Relaxed surfaces of Eu3Tl2 (P4/mbm)

Miller indices refer to the conventional cell with roughly a = 8.6 Å, c = 4.5 Å. A slab's termination, or an adsorbate's site, needn't be the most stable one. Unless it was free, the lattice is the bulk crystal's, which may come from another functional.

A (001) slab (36 Eu and 24 Tl atoms), relaxed in r2SCAN+rVV10 with the first 20 atoms held:
60
Lattice="9.0836 0 0 0 18.1082 0 0 0 25.4729" pbc="T T F"
Eu 3.064 1.531 11.735
Eu 7.605 2.997 11.735
Eu 1.509 6.032 11.735
Eu 6.051 7.549 11.735
Eu 3.064 10.585 11.735
Eu 7.605 12.051 11.735
Eu 1.509 15.086 11.735
Eu 6.051 16.603 11.735
Tl 5.734 1.191 13.738
Tl 1.193 3.336 13.738
Eu 4.513 4.548 13.738
Tl 7.888 5.698 13.738
Tl 3.347 7.883 13.738
Eu 9.055 9.033 13.738
Tl 5.734 10.245 13.738
Tl 1.193 12.39 13.738
Eu 4.513 13.602 13.738
Tl 7.888 14.752 13.738
Tl 3.347 16.937 13.738
Eu 9.055 18.087 13.738
Eu 3.046 1.563 7.758
Eu 7.588 2.964 7.758
Eu 1.54 6.058 7.765
Eu 6.082 7.523 7.765
Eu 3.046 10.617 7.758
Eu 7.588 12.018 7.758
Eu 1.54 15.112 7.765
Eu 6.082 16.578 7.765
Tl 5.716 1.176 9.688
Tl 1.174 3.351 9.688
Eu 4.519 4.543 9.73
Tl 7.908 5.677 9.675
Tl 3.366 7.904 9.675
Eu 9.061 9.038 9.73
Tl 5.716 10.23 9.688
Tl 1.174 12.405 9.688
Eu 4.519 13.597 9.73
Tl 7.908 14.731 9.675
Tl 3.366 16.958 9.675
Eu 9.061 18.092 9.73
Eu 3.027 1.591 15.681
Eu 7.569 2.936 15.681
Eu 1.542 6.046 15.692
Eu 6.083 7.535 15.692
Eu 3.027 10.645 15.681
Eu 7.569 11.99 15.681
Eu 1.542 15.101 15.692
Eu 6.083 16.589 15.692
Tl 5.672 1.179 17.535
Tl 1.13 3.348 17.535
Tl 7.92 5.623 17.482
Tl 3.378 7.958 17.482
Tl 5.672 10.233 17.535
Tl 1.13 12.403 17.535
Tl 7.92 14.677 17.482
Tl 3.378 17.012 17.482
Eu 4.524 4.553 17.942
Eu 9.066 9.028 17.942
Eu 4.524 13.607 17.942
Eu 9.066 18.082 17.942
